Relaxed structures from a DFT study of Tl on Al's site at the inversion domain boundary of the type IDB* on (10-10) in AlN (P63mc)

They can include metastable forms and reference structures, such as a clean host or a free molecule. Learned potentials proposed many of the starting structures, and made any amorphous part.

A guest at one site (Al167N168Tl), relaxed in r2SCAN:
336
Lattice="9.3213 0 0 0 9.9579 0 0 0 37.7299" pbc="T T T"
N 3.13 3.049 0.838
N 9.298 3.049 0.838
Al 3.123 4.933 0.841
Al 9.305 4.933 0.841
Al 3.129 9.917 0.798
Al 9.299 9.917 0.799
N 6.214 3.036 0.851
Al 6.214 4.938 0.856
N 0.004 8.013 0.852
N 3.102 8.013 0.852
N 6.214 8.021 0.858
Al 6.214 9.92 0.853
N 1.553 0.639 1.504
Al 1.553 2.503 1.715
N 1.553 5.471 1.729
Al 1.553 7.357 1.719
N 4.656 0.542 1.758
N 7.772 0.542 1.758
Al 4.663 2.448 1.754
Al 7.765 2.448 1.754
N 4.663 5.534 1.756
N 7.765 5.534 1.756
Al 4.659 7.431 1.756
Al 7.769 7.431 1.756
N 4.679 3.05 3.542
N 7.75 3.05 3.542
N 1.553 3.02 3.553
Al 1.553 4.943 3.556
Al 4.677 4.934 3.55
Al 7.751 4.934 3.55
N 1.553 7.719 3.552
N 4.654 8.012 3.558
N 7.774 8.012 3.558
Tl 1.554 9.901 3.55
Al 4.694 9.917 3.565
Al 7.734 9.917 3.565
N 6.214 0.546 4.467
Al 6.214 2.44 4.451
Al 3.137 2.501 4.473
Al 9.291 2.501 4.473
N 3.128 5.469 4.472
N 6.214 5.534 4.461
N 9.3 5.469 4.472
Al 3.135 7.352 4.469
Al 6.214 7.427 4.454
Al 9.293 7.352 4.468
N 3.308 0.639 4.587
N 9.121 0.639 4.587
N 3.111 8.02 6.245
N 6.214 8.027 6.25
N 9.317 8.02 6.245
N 6.214 3.041 6.253
N 3.11 3.054 6.282
N 9.318 3.054 6.282
Al 3.112 4.93 6.285
Al 6.214 4.934 6.263
Al 9.316 4.93 6.285
Al 3.138 9.914 6.313
Al 6.214 9.919 6.274
Al 9.29 9.914 6.312
N 1.553 0.531 7.136
Al 1.553 2.457 7.131
Al 4.665 2.454 7.138
Al 7.763 2.454 7.138
N 1.553 5.529 7.13
N 4.666 5.524 7.135
N 7.761 5.524 7.135
Al 1.553 7.445 7.119
Al 4.666 7.442 7.128
Al 7.762 7.442 7.128
N 4.68 0.534 7.177
N 7.748 0.534 7.177
Al 1.553 0.641 9.021
Al 4.668 0.647 9.041
Al 7.76 0.647 9.041
N 1.553 2.56 9.012
N 4.663 2.568 9.019
N 7.765 2.568 9.019
Al 1.553 5.628 9.011
Al 4.662 5.623 9.015
Al 7.766 5.623 9.015
N 1.553 7.549 9.002
N 4.661 7.544 9.008
N 7.767 7.544 9.008
N 0 0.059 9.89
N 3.106 0.059 9.89
N 6.214 0.056 9.908
Al 0.001 3.149 9.874
Al 3.106 3.149 9.874
Al 6.214 3.152 9.881
N 0.001 5.039 9.88
N 3.105 5.039 9.88
N 6.214 5.041 9.886
Al -0.001 8.127 9.872
Al 3.107 8.127 9.872
Al 6.214 8.126 9.876
Al 0.001 0.659 11.684
Al 3.106 0.659 11.684
Al 6.214 0.659 11.693
N 0 2.556 11.675
N 3.106 2.556 11.675
N 6.214 2.557 11.68
Al 0 5.637 11.677
Al 3.106 5.637 11.677
Al 6.214 5.638 11.681
N 0 7.534 11.672
N 3.106 7.534 11.672
N 6.214 7.533 11.676
N 1.553 0.065 12.572
N 4.658 0.065 12.575
N 7.77 0.065 12.575
Al 1.553 3.144 12.568
Al 4.659 3.145 12.57
Al 7.768 3.145 12.57
N 1.553 5.045 12.567
N 4.659 5.045 12.568
N 7.768 5.045 12.568
Al 1.553 8.122 12.566
Al 4.66 8.123 12.568
Al 7.768 8.123 12.568
Al 1.553 0.656 14.364
Al 4.659 0.656 14.366
Al 7.768 0.656 14.366
N 1.553 2.555 14.362
N 4.66 2.555 14.363
N 7.768 2.555 14.363
Al 1.553 5.635 14.361
Al 4.66 5.635 14.362
Al 7.768 5.635 14.362
N 1.553 7.534 14.361
N 4.66 7.534 14.362
N 7.768 7.534 14.362
N 0 0.065 15.259
N 3.106 0.065 15.259
N 6.214 0.065 15.258
Al 0 3.145 15.257
Al 3.106 3.145 15.257
Al 6.214 3.145 15.257
N 0 5.044 15.256
N 3.106 5.044 15.256
N 6.214 5.044 15.255
Al 0 8.123 15.256
Al 3.106 8.123 15.256
Al 6.214 8.123 15.256
Al 6.214 0.655 17.05
N 0 2.554 17.049
N 3.106 2.554 17.049
N 6.214 2.554 17.049
Al 0 5.634 17.048
Al 3.106 5.634 17.048
Al 6.214 5.634 17.048
N 0 7.533 17.049
N 3.106 7.533 17.049
N 6.214 7.533 17.048
Al 0 0.655 17.05
Al 3.106 0.655 17.05
N 1.553 0.064 17.944
N 4.66 0.064 17.944
N 7.767 0.064 17.944
Al 1.553 3.144 17.944
Al 4.66 3.144 17.943
Al 7.767 3.144 17.943
N 1.553 5.043 17.943
N 4.66 5.043 17.942
N 7.767 5.043 17.942
Al 1.553 8.123 17.943
Al 4.66 8.123 17.943
Al 7.767 8.123 17.943
Al 1.553 0.654 19.736
Al 4.66 0.654 19.736
Al 7.767 0.654 19.736
N 1.553 2.553 19.736
N 4.66 2.553 19.736
N 7.767 2.553 19.736
Al 1.553 5.633 19.735
Al 4.66 5.633 19.735
Al 7.767 5.633 19.735
N 1.553 7.532 19.735
N 4.66 7.532 19.735
N 7.767 7.532 19.735
N -0.001 0.064 20.63
N 3.107 0.064 20.63
N 6.214 0.064 20.63
Al -0.001 3.144 20.629
Al 3.107 3.144 20.629
Al 6.214 3.144 20.629
N -0.001 5.043 20.629
N 3.107 5.043 20.629
N 6.214 5.043 20.629
Al -0.001 8.123 20.629
Al 3.107 8.123 20.629
Al 6.214 8.123 20.629
Al -0.001 0.652 22.423
Al 3.107 0.652 22.423
Al 6.214 0.652 22.423
N -0.001 2.553 22.422
N 3.107 2.553 22.422
N 6.214 2.553 22.422
Al -0.001 5.631 22.423
Al 3.107 5.631 22.423
Al 6.214 5.631 22.423
N -0.001 7.532 22.422
N 3.107 7.532 22.422
N 6.214 7.532 22.422
N 1.553 0.063 23.316
N 4.66 0.063 23.316
N 7.767 0.063 23.316
Al 1.553 3.146 23.311
Al 4.66 3.146 23.311
Al 7.767 3.146 23.311
N 1.553 5.042 23.316
N 4.66 5.042 23.316
N 7.767 5.042 23.316
Al 1.553 8.124 23.311
Al 4.66 8.124 23.311
Al 7.767 8.124 23.311
Al 1.553 0.656 25.115
Al 4.66 0.656 25.115
Al 7.767 0.656 25.115
N 1.553 2.545 25.105
N 4.66 2.545 25.106
N 7.767 2.545 25.106
Al 1.553 5.635 25.115
Al 4.66 5.635 25.115
Al 7.767 5.635 25.115
N 1.553 7.524 25.105
N 4.66 7.524 25.105
N 7.767 7.524 25.105
N 0 0.072 25.976
N 3.106 0.072 25.976
N 6.214 0.072 25.976
Al 0 3.131 25.972
Al 3.107 3.131 25.972
Al 6.214 3.131 25.972
N 0 5.051 25.977
N 3.107 5.051 25.977
N 6.214 5.051 25.977
Al 0 8.11 25.971
Al 3.107 8.11 25.971
Al 6.214 8.11 25.971
N 0 3.032 27.85
N 3.106 3.032 27.85
N 6.214 3.032 27.85
Al 0 4.952 27.856
Al 3.106 4.952 27.856
Al 6.214 4.952 27.856
N 0 8.011 27.85
N 3.106 8.011 27.85
N 6.214 8.011 27.85
Al 0 9.931 27.854
Al 3.106 9.931 27.854
Al 6.214 9.931 27.854
N 1.553 0.559 28.721
N 4.66 0.559 28.719
N 7.768 0.559 28.719
Al 1.553 2.449 28.712
Al 4.66 2.449 28.712
Al 7.768 2.449 28.712
N 1.553 5.538 28.723
N 4.66 5.538 28.722
N 7.768 5.538 28.722
Al 1.553 7.427 28.713
Al 4.66 7.427 28.712
Al 7.768 7.427 28.712
N 1.553 3.041 30.512
N 4.66 3.041 30.511
N 7.768 3.041 30.511
Al 1.553 4.938 30.518
Al 4.66 4.938 30.517
Al 7.768 4.938 30.517
N 1.553 8.02 30.512
N 4.66 8.019 30.511
N 7.768 8.019 30.511
Al 1.553 9.917 30.515
Al 4.659 9.916 30.513
Al 7.768 9.916 30.513
N -0.001 0.551 31.403
N 3.107 0.551 31.403
N 6.214 0.552 31.398
Al 0 2.452 31.405
Al 3.107 2.452 31.405
Al 6.214 2.452 31.402
N 0 5.53 31.408
N 3.107 5.53 31.408
N 6.214 5.53 31.405
Al 0 7.431 31.406
Al 3.107 7.431 31.406
Al 6.214 7.43 31.403
N 0 3.041 33.199
N 3.107 3.041 33.199
N 6.214 3.042 33.195
Al 0 4.94 33.201
Al 3.107 4.94 33.201
Al 6.214 4.94 33.198
N -0.001 8.019 33.2
N 3.107 8.019 33.2
N 6.214 8.018 33.197
Al 3.108 9.919 33.196
Al 6.214 9.918 33.187
Al 9.32 9.919 33.196
N 1.553 0.552 34.086
N 4.666 0.551 34.082
N 7.762 0.551 34.082
Al 1.553 2.451 34.094
Al 4.663 2.451 34.091
Al 7.765 2.451 34.091
N 1.553 5.529 34.097
N 4.662 5.53 34.094
N 7.766 5.53 34.094
Al 1.553 7.429 34.095
Al 4.662 7.428 34.093
Al 7.766 7.428 34.093
N 1.553 3.038 35.891
N 4.665 3.042 35.883
N 7.763 3.042 35.883
Al 1.553 4.939 35.891
Al 4.663 4.94 35.887
Al 7.765 4.94 35.887
N 1.553 8.02 35.889
N 4.665 8.017 35.888
N 7.763 8.017 35.888
Al 1.553 9.921 35.877
Al 4.672 9.917 35.869
Al 7.756 9.917 35.869
N 3.126 0.549 36.745
N 9.302 0.549 36.745
N 6.214 0.55 36.786
Al 3.114 2.448 36.778
Al 9.314 2.448 36.778
Al 6.214 2.452 36.785
N 3.11 5.532 36.782
N 6.214 5.529 36.791
N 9.318 5.532 36.782
Al 3.109 7.429 36.78
Al 6.214 7.428 36.791
Al 9.319 7.429 36.78

A guest at one site (Al167N168Tl), relaxed in r2SCAN:
336
Lattice="9.3213 0 0 0 9.9579 0 0 0 37.7299" pbc="T T T"
N -0.001 3.022 0.862
N 3.124 3.052 0.851
N 6.196 3.052 0.851
Al -0.001 4.944 0.864
Al 3.122 4.935 0.859
Al 6.197 4.935 0.859
N -0.001 7.72 0.862
N 3.1 8.014 0.868
N 6.219 8.014 0.868
Tl -0.001 9.901 0.856
Al 3.14 9.918 0.872
Al 6.179 9.918 0.872
N 4.66 0.548 1.776
Al 4.66 2.445 1.764
Al 1.583 2.504 1.786
Al 7.737 2.504 1.786
N 1.574 5.472 1.782
N 4.66 5.537 1.771
N 7.746 5.472 1.782
Al 1.581 7.357 1.783
Al 4.66 7.432 1.77
Al 7.738 7.357 1.783
N 1.753 0.641 1.894
N 7.566 0.641 1.894
N 4.66 3.037 3.564
N 1.555 3.051 3.593
N 7.765 3.051 3.593
Al 1.557 4.936 3.588
Al 4.66 4.941 3.567
Al 7.762 4.936 3.588
N 1.557 8.014 3.56
N 4.66 8.022 3.566
N 7.763 8.014 3.56
Al 1.585 9.921 3.615
Al 4.66 9.926 3.579
Al 7.735 9.921 3.615
N -0.001 0.544 4.469
N 3.125 0.55 4.509
N 6.194 0.55 4.509
Al -0.001 2.446 4.466
Al 3.111 2.445 4.472
Al 6.209 2.445 4.472
N -0.001 5.536 4.468
N 3.112 5.532 4.472
N 6.208 5.532 4.472
Al -0.001 7.43 4.457
Al 3.111 7.428 4.465
Al 6.208 7.428 4.465
N -0.001 3.047 6.263
N 3.11 3.049 6.266
N 6.21 3.049 6.266
Al -0.001 4.937 6.269
Al 3.109 4.938 6.272
Al 6.211 4.938 6.272
N -0.001 8.028 6.255
N 3.107 8.025 6.262
N 6.213 8.025 6.262
Al -0.001 9.917 6.276
Al 3.114 9.915 6.293
Al 6.206 9.915 6.293
N 1.552 0.541 7.14
N 7.768 0.541 7.14
Al 1.554 2.463 7.131
Al 4.66 2.462 7.138
Al 7.766 2.463 7.131
N 1.552 5.521 7.132
N 4.66 5.521 7.138
N 7.767 5.521 7.132
Al 1.552 7.44 7.126
Al 4.66 7.439 7.131
Al 7.768 7.44 7.126
N 4.66 0.541 7.159
Al 1.552 0.643 9.018
Al 4.66 0.645 9.029
Al 7.768 0.643 9.018
N 1.553 2.563 9.01
N 4.66 2.565 9.017
N 7.767 2.563 9.01
Al 1.553 5.621 9.013
Al 4.66 5.62 9.016
Al 7.767 5.621 9.013
N 1.553 7.541 9.006
N 4.66 7.541 9.01
N 7.767 7.541 9.006
N -0.001 0.056 9.884
N 3.104 0.056 9.887
N 6.216 0.056 9.887
Al -0.001 3.146 9.872
Al 3.105 3.147 9.874
Al 6.215 3.147 9.874
N -0.001 5.036 9.88
N 3.105 5.036 9.882
N 6.215 5.036 9.882
Al -0.001 8.124 9.87
Al 3.106 8.124 9.872
Al 6.214 8.124 9.872
Al -0.001 0.656 11.678
Al 3.105 0.657 11.68
Al 6.215 0.657 11.68
N -0.001 2.553 11.672
N 3.106 2.553 11.673
N 6.214 2.553 11.673
Al -0.001 5.635 11.675
Al 3.106 5.636 11.676
Al 6.214 5.636 11.676
N -0.001 7.532 11.67
N 3.106 7.532 11.671
N 6.214 7.532 11.671
N 1.552 0.063 12.568
N 4.66 0.063 12.567
N 7.768 0.063 12.568
Al 1.552 3.142 12.565
Al 4.66 3.142 12.565
Al 7.768 3.142 12.565
N 1.552 5.043 12.566
N 4.66 5.043 12.565
N 7.768 5.043 12.566
Al 1.553 8.121 12.564
Al 4.66 8.121 12.564
Al 7.768 8.121 12.564
Al 1.553 0.654 14.36
Al 4.66 0.654 14.36
Al 7.768 0.654 14.36
N 1.553 2.553 14.359
N 4.66 2.553 14.359
N 7.767 2.553 14.359
Al 1.553 5.633 14.359
Al 4.66 5.633 14.358
Al 7.767 5.633 14.359
N 1.553 7.532 14.358
N 4.66 7.532 14.358
N 7.767 7.532 14.358
N -0.001 0.063 15.254
N 3.106 0.063 15.253
N 6.214 0.063 15.253
Al -0.001 3.143 15.253
Al 3.106 3.143 15.253
Al 6.214 3.143 15.253
N -0.001 5.042 15.252
N 3.107 5.042 15.252
N 6.214 5.042 15.252
Al -0.001 8.122 15.253
Al 3.106 8.122 15.252
Al 6.214 8.122 15.252
Al -0.001 0.653 17.045
Al 3.107 0.653 17.045
Al 6.214 0.653 17.045
N -0.001 2.553 17.045
N 3.107 2.553 17.045
N 6.214 2.553 17.045
Al -0.001 5.632 17.045
Al 3.107 5.632 17.044
Al 6.214 5.632 17.044
N -0.001 7.532 17.045
N 3.107 7.532 17.045
N 6.214 7.532 17.045
N 1.553 0.063 17.939
N 4.66 0.063 17.939
N 7.767 0.063 17.939
Al 1.553 3.143 17.939
Al 4.66 3.143 17.939
Al 7.767 3.143 17.939
N 1.553 5.042 17.939
N 4.66 5.042 17.939
N 7.767 5.042 17.939
Al 1.553 8.122 17.939
Al 4.66 8.122 17.939
Al 7.767 8.122 17.939
Al 1.553 0.653 19.731
Al 4.66 0.653 19.731
Al 7.767 0.653 19.731
N 1.553 2.552 19.732
N 4.66 2.552 19.732
N 7.767 2.552 19.732
Al 1.553 5.632 19.731
Al 4.66 5.632 19.731
Al 7.767 5.632 19.731
N 1.553 7.531 19.731
N 4.66 7.531 19.731
N 7.767 7.531 19.731
N -0.001 0.063 20.625
N 3.107 0.063 20.625
N 6.214 0.063 20.625
Al -0.001 3.143 20.625
Al 3.107 3.143 20.625
Al 6.214 3.143 20.625
N -0.001 5.042 20.625
N 3.107 5.042 20.626
N 6.214 5.042 20.626
Al -0.001 8.122 20.625
Al 3.107 8.122 20.625
Al 6.214 8.122 20.625
Al -0.001 0.652 22.419
Al 3.106 0.652 22.419
Al 6.214 0.652 22.419
N -0.001 2.552 22.418
N 3.107 2.552 22.418
N 6.214 2.552 22.418
Al -0.001 5.63 22.419
Al 3.107 5.63 22.419
Al 6.214 5.63 22.419
N -0.001 7.531 22.418
N 3.106 7.531 22.418
N 6.214 7.531 22.418
N 1.553 0.063 23.311
N 4.66 0.063 23.311
N 7.767 0.063 23.311
Al 1.553 3.145 23.307
Al 4.66 3.145 23.307
Al 7.767 3.145 23.307
N 1.553 5.042 23.312
N 4.66 5.042 23.312
N 7.767 5.042 23.312
Al 1.553 8.124 23.307
Al 4.66 8.124 23.307
Al 7.767 8.124 23.307
Al 1.553 0.655 25.11
Al 4.66 0.655 25.11
Al 7.768 0.655 25.11
N 1.553 2.545 25.101
N 4.66 2.545 25.102
N 7.767 2.545 25.101
Al 1.553 5.634 25.111
Al 4.66 5.634 25.111
Al 7.767 5.634 25.111
N 1.553 7.524 25.101
N 4.66 7.524 25.101
N 7.768 7.524 25.101
N -0.001 0.071 25.972
N 3.106 0.071 25.97
N 6.214 0.071 25.97
Al -0.001 3.131 25.968
Al 3.106 3.131 25.968
Al 6.214 3.131 25.968
N -0.001 5.051 25.974
N 3.106 5.051 25.973
N 6.214 5.051 25.973
Al -0.001 8.109 25.968
Al 3.106 8.109 25.967
Al 6.214 8.109 25.967
N -0.001 3.033 27.847
N 3.106 3.033 27.846
N 6.214 3.033 27.846
N -0.001 8.011 27.847
N 3.106 8.011 27.846
N 6.214 8.011 27.846
Al 3.106 9.932 27.848
Al 6.214 9.932 27.848
Al -0.001 4.953 27.853
Al 3.106 4.953 27.852
Al 6.214 4.953 27.852
Al -0.001 9.932 27.851
N 1.553 0.56 28.716
N 4.66 0.56 28.71
N 7.767 0.56 28.716
Al 1.553 2.449 28.709
Al 4.66 2.45 28.706
Al 7.767 2.449 28.709
N 1.553 5.539 28.72
N 4.66 5.539 28.717
N 7.767 5.539 28.72
Al 1.553 7.428 28.709
Al 4.66 7.427 28.707
Al 7.767 7.428 28.709
N 1.553 3.042 30.509
N 4.66 3.043 30.504
N 7.767 3.042 30.509
Al 1.553 4.938 30.515
Al 4.66 4.939 30.512
Al 7.767 4.938 30.515
N 1.553 8.02 30.51
N 4.66 8.02 30.506
N 7.767 8.02 30.51
Al 1.554 9.918 30.51
Al 4.66 9.916 30.501
Al 7.766 9.918 30.51
N -0.001 0.553 31.395
N 3.112 0.553 31.391
N 6.208 0.553 31.391
Al -0.001 2.453 31.402
Al 3.109 2.454 31.399
Al 6.211 2.454 31.399
N -0.001 5.531 31.406
N 3.108 5.531 31.404
N 6.212 5.531 31.404
Al -0.001 7.432 31.403
Al 3.108 7.431 31.401
Al 6.212 7.431 31.401
N -0.001 3.04 33.2
N 3.111 3.044 33.192
N 6.209 3.044 33.192
Al -0.001 4.94 33.201
Al 3.109 4.941 33.197
Al 6.211 4.941 33.197
N -0.001 8.022 33.198
N 3.111 8.018 33.197
N 6.209 8.018 33.197
Al -0.001 9.923 33.187
Al 3.118 9.918 33.179
Al 6.202 9.918 33.179
N 1.572 0.551 34.054
N 4.66 0.551 34.095
N 7.748 0.551 34.054
Al 1.56 2.45 34.087
Al 7.76 2.45 34.087
Al 4.66 2.454 34.094
N 1.556 5.534 34.091
N 4.66 5.53 34.101
N 7.764 5.534 34.091
Al 1.555 7.431 34.09
Al 4.66 7.43 34.1
Al 7.765 7.431 34.09
Al 1.575 9.919 35.837
Al 7.745 9.919 35.837
N 4.66 3.038 35.89
N 1.576 3.051 35.877
N 7.744 3.051 35.877
Al 1.569 4.935 35.881
Al 4.66 4.94 35.895
Al 7.75 4.935 35.881
N 1.548 8.015 35.892
N 4.66 8.023 35.897
N 7.771 8.015 35.892
Al 4.66 9.921 35.891
N -0.001 0.641 36.542
N 3.102 0.544 36.796
N 6.218 0.544 36.796
Al -0.001 2.505 36.754
Al 3.109 2.45 36.793
Al 6.211 2.45 36.793
N -0.001 5.472 36.769
N 3.109 5.536 36.796
N 6.211 5.536 36.796
Al -0.001 7.359 36.759
Al 3.105 7.433 36.796
Al 6.215 7.433 36.796

A guest at one site (Al167N168Tl), relaxed in r2SCAN:
336
Lattice="9.3213 0 0 0 9.9579 0 0 0 37.7299" pbc="T T T"
N 0 3.04 0.861
N 3.107 3.04 0.861
N 6.214 3.04 0.861
Al 0 4.94 0.861
Al 3.107 4.94 0.861
Al 6.214 4.94 0.861
N 0 8.019 0.861
N 3.107 8.019 0.861
N 6.214 8.019 0.861
Al 0 9.918 0.861
Al 3.107 9.919 0.861
Al 6.214 9.919 0.861
N 1.553 0.551 1.754
N 4.661 0.551 1.755
N 7.768 0.551 1.754
Al 1.553 2.45 1.755
Al 4.661 2.45 1.755
Al 7.768 2.45 1.755
N 1.553 5.529 1.755
N 4.661 5.529 1.755
N 7.768 5.529 1.755
Al 1.553 7.429 1.755
Al 4.661 7.429 1.755
Al 7.768 7.429 1.755
N 1.553 3.04 3.547
N 4.661 3.04 3.548
N 7.768 3.04 3.547
Al 1.553 4.941 3.549
Al 4.661 4.941 3.549
Al 7.768 4.941 3.549
N 1.553 8.019 3.548
N 4.661 8.019 3.548
N 7.768 8.019 3.548
Al 1.553 9.92 3.548
Al 4.661 9.92 3.548
Al 7.768 9.92 3.548
N 0 0.55 4.441
N 3.107 0.551 4.44
N 6.215 0.551 4.44
Al 0 2.447 4.437
Al 3.107 2.447 4.436
Al 6.215 2.447 4.436
N 0 5.529 4.443
N 3.107 5.53 4.442
N 6.215 5.53 4.442
Al 0 7.426 4.438
Al 3.107 7.426 4.437
Al 6.215 7.426 4.437
N 0 3.048 6.232
N 3.106 3.048 6.23
N 6.215 3.048 6.23
Al 0 4.937 6.242
Al 3.106 4.937 6.241
Al 6.215 4.937 6.241
N 0 8.026 6.232
N 3.107 8.026 6.231
N 6.215 8.026 6.231
Al 0 9.916 6.24
Al 3.106 9.916 6.238
Al 6.215 9.916 6.238
N 1.554 0.542 7.101
N 4.661 0.544 7.094
N 7.767 0.542 7.101
Al 1.554 2.462 7.098
Al 4.661 2.464 7.094
Al 7.768 2.462 7.098
N 1.554 5.52 7.105
N 4.661 5.519 7.102
N 7.768 5.52 7.105
Al 1.554 7.44 7.099
Al 4.661 7.439 7.096
Al 7.768 7.44 7.099
Al 1.554 0.638 8.979
Al 4.661 0.639 8.97
Al 7.767 0.638 8.979
N 1.554 2.559 8.978
N 4.661 2.56 8.974
N 7.767 2.559 8.978
Al 1.554 5.618 8.984
Al 4.661 5.618 8.981
Al 7.768 5.618 8.984
N 1.554 7.538 8.979
N 4.661 7.536 8.974
N 7.768 7.538 8.979
N 0 0.052 9.841
N 3.113 0.052 9.837
N 6.209 0.052 9.837
Al 0 3.142 9.841
Al 3.109 3.143 9.839
Al 6.213 3.143 9.839
N 3.108 5.032 9.85
N 6.213 5.032 9.85
Al 0 8.121 9.841
Al 3.109 8.12 9.837
Al 6.212 8.12 9.837
N 0 5.032 9.853
Al 0 0.65 11.635
Al 3.119 0.655 11.627
Al 6.202 0.655 11.627
N 0 2.549 11.641
N 3.112 2.552 11.64
N 6.21 2.552 11.64
Al 0 5.633 11.649
Al 3.11 5.631 11.645
Al 6.211 5.631 11.645
N 0 7.531 11.644
N 3.112 7.526 11.636
N 6.21 7.526 11.636
N 1.573 0.062 12.497
N 4.661 0.061 12.538
N 7.749 0.062 12.497
Al 1.556 3.138 12.532
Al 4.661 3.139 12.542
Al 7.766 3.138 12.532
N 1.557 5.036 12.534
N 4.661 5.04 12.544
N 7.765 5.036 12.534
Al 1.561 8.119 12.529
Al 4.661 8.115 12.536
Al 7.761 8.119 12.529
Al 4.661 0.649 14.335
Al 1.576 0.652 14.281
Al 7.746 0.652 14.281
N 4.661 2.548 14.34
N 1.549 2.555 14.335
N 7.772 2.555 14.335
Al 1.57 5.636 14.325
Al 4.661 5.63 14.339
Al 7.751 5.635 14.325
N 1.576 7.519 14.32
N 4.661 7.532 14.334
N 7.745 7.519 14.32
N 0 9.929 14.985
N 3.103 0.068 15.239
N 6.219 0.068 15.24
Al 3.106 3.137 15.24
Al 6.216 3.137 15.24
Al 0 3.211 15.202
N 3.11 5.034 15.239
N 6.212 5.034 15.239
N 0 5.097 15.212
Al 0 8.065 15.197
Al 3.109 8.12 15.236
Al 6.212 8.12 15.236
Tl 0 0.669 17.029
Al 3.141 0.653 17.045
Al 6.18 0.653 17.045
N 3.101 2.556 17.041
N 6.22 2.556 17.041
N 0 2.85 17.035
Al 0 5.626 17.037
Al 3.123 5.635 17.032
Al 6.198 5.635 17.032
N 0 7.548 17.035
N 3.125 7.518 17.024
N 6.196 7.518 17.024
N 4.661 0.064 17.949
Al 4.661 3.138 17.944
N 4.661 5.033 17.944
Al 4.661 8.125 17.938
Al 1.582 3.212 17.957
Al 7.739 3.212 17.957
N 1.575 5.097 17.955
N 7.747 5.098 17.955
Al 1.584 8.066 17.96
Al 7.738 8.066 17.96
N 1.754 9.93 18.067
N 7.567 9.93 18.067
N 4.661 2.548 19.739
N 1.557 2.556 19.733
N 7.764 2.556 19.733
Al 4.661 5.63 19.739
N 4.661 7.533 19.737
Al 4.661 0.645 19.75
Al 1.585 0.651 19.787
Al 7.736 0.651 19.787
Al 1.558 5.635 19.76
Al 7.763 5.635 19.76
N 1.555 7.519 19.766
N 7.766 7.519 19.766
N 0 0.068 20.642
Al 0 3.138 20.635
Al 3.112 3.14 20.643
Al 6.209 3.14 20.643
N 0 5.034 20.641
N 3.113 5.037 20.645
N 6.208 5.037 20.645
Al 0 8.122 20.644
Al 3.111 8.122 20.649
Al 6.21 8.122 20.649
N 3.126 0.062 20.681
N 6.195 0.062 20.681
Al 0 0.649 22.443
N 0 2.55 22.432
N 3.108 2.552 22.439
N 6.213 2.552 22.439
Al 0 5.629 22.437
Al 3.109 5.628 22.44
Al 6.212 5.628 22.44
N 0 7.531 22.439
N 3.11 7.527 22.442
N 6.211 7.527 22.442
Al 3.115 0.651 22.461
Al 6.206 0.651 22.461
N 1.553 0.061 23.339
N 7.768 0.061 23.339
Al 1.553 3.144 23.326
Al 4.661 3.145 23.332
Al 7.769 3.144 23.326
N 1.553 5.04 23.331
N 4.661 5.04 23.337
N 7.768 5.04 23.331
Al 1.554 8.121 23.329
Al 4.661 8.121 23.335
Al 7.767 8.121 23.329
N 4.661 0.06 23.357
Al 1.553 0.654 25.137
Al 4.661 0.655 25.147
Al 7.769 0.654 25.137
N 1.553 2.544 25.122
N 4.661 2.544 25.126
N 7.768 2.544 25.122
Al 1.553 5.633 25.132
Al 4.661 5.633 25.136
Al 7.768 5.633 25.132
N 1.554 7.522 25.124
N 4.661 7.521 25.129
N 7.767 7.522 25.124
N 0 0.07 25.999
N 3.105 0.071 26.002
N 6.216 0.071 26.002
Al 0 3.13 25.989
Al 3.106 3.13 25.991
Al 6.215 3.13 25.991
N 0 5.049 25.995
N 3.106 5.049 25.996
N 6.215 5.049 25.996
Al 0 8.108 25.991
Al 3.106 8.108 25.993
Al 6.215 8.108 25.993
N 0 3.03 27.869
N 3.107 3.03 27.87
N 6.215 3.03 27.87
Al 0 4.951 27.874
Al 3.107 4.95 27.875
Al 6.215 4.95 27.875
N 0 8.009 27.87
N 3.107 8.009 27.872
N 6.214 8.009 27.872
Al 0 9.929 27.877
Al 3.106 9.929 27.879
Al 6.215 9.929 27.879
N 1.553 0.558 28.744
N 4.661 0.557 28.743
N 7.768 0.558 28.744
Al 1.553 2.447 28.732
Al 4.661 2.447 28.732
Al 7.768 2.447 28.732
N 1.553 5.536 28.742
N 4.661 5.536 28.741
N 7.768 5.536 28.742
Al 1.553 7.425 28.733
Al 4.661 7.425 28.733
Al 7.768 7.425 28.733
N 1.553 3.039 30.531
N 4.661 3.039 30.531
N 7.768 3.039 30.531
Al 1.553 4.936 30.536
Al 4.661 4.936 30.536
Al 7.768 4.936 30.536
N 1.553 8.018 30.532
N 4.661 8.018 30.532
N 7.768 8.018 30.532
Al 1.553 9.915 30.538
Al 4.661 9.915 30.537
Al 7.768 9.915 30.538
N 0 0.55 31.427
N 3.107 0.55 31.426
N 6.214 0.55 31.426
Al 0 2.451 31.424
Al 3.107 2.451 31.424
Al 6.214 2.451 31.424
N 0 5.529 31.425
N 3.107 5.529 31.425
N 6.214 5.529 31.425
Al 0 7.43 31.425
Al 3.107 7.43 31.424
Al 6.214 7.43 31.424
N 0 3.04 33.218
N 3.107 3.04 33.218
N 6.214 3.04 33.218
Al 0 4.939 33.218
Al 3.107 4.939 33.218
Al 6.214 4.939 33.218
N 0 8.019 33.218
N 3.107 8.019 33.218
N 6.214 8.019 33.218
Al 0 9.918 33.219
Al 3.107 9.918 33.219
Al 6.214 9.918 33.219
N 1.554 0.55 34.112
N 4.661 0.55 34.112
N 7.768 0.55 34.112
Al 1.554 2.45 34.112
Al 4.661 2.45 34.112
Al 7.768 2.45 34.112
N 1.554 5.529 34.112
N 4.661 5.529 34.112
N 7.768 5.529 34.112
Al 1.554 7.429 34.112
Al 4.661 7.429 34.112
Al 7.768 7.429 34.112
N 1.554 3.04 35.904
N 4.661 3.04 35.904
N 7.768 3.04 35.904
Al 1.554 4.939 35.904
Al 4.661 4.939 35.904
Al 7.768 4.939 35.904
N 1.554 8.019 35.905
N 4.661 8.019 35.905
N 7.768 8.019 35.905
Al 1.554 9.918 35.904
Al 4.661 9.918 35.904
Al 7.768 9.918 35.904
N 0 0.55 36.798
N 3.107 0.55 36.798
N 6.214 0.55 36.798
Al 0 2.45 36.799
Al 3.107 2.45 36.799
Al 6.214 2.45 36.799
N 0 5.529 36.798
N 3.107 5.529 36.799
N 6.214 5.529 36.799
Al 0 7.429 36.799
Al 3.107 7.429 36.799
Al 6.214 7.429 36.799
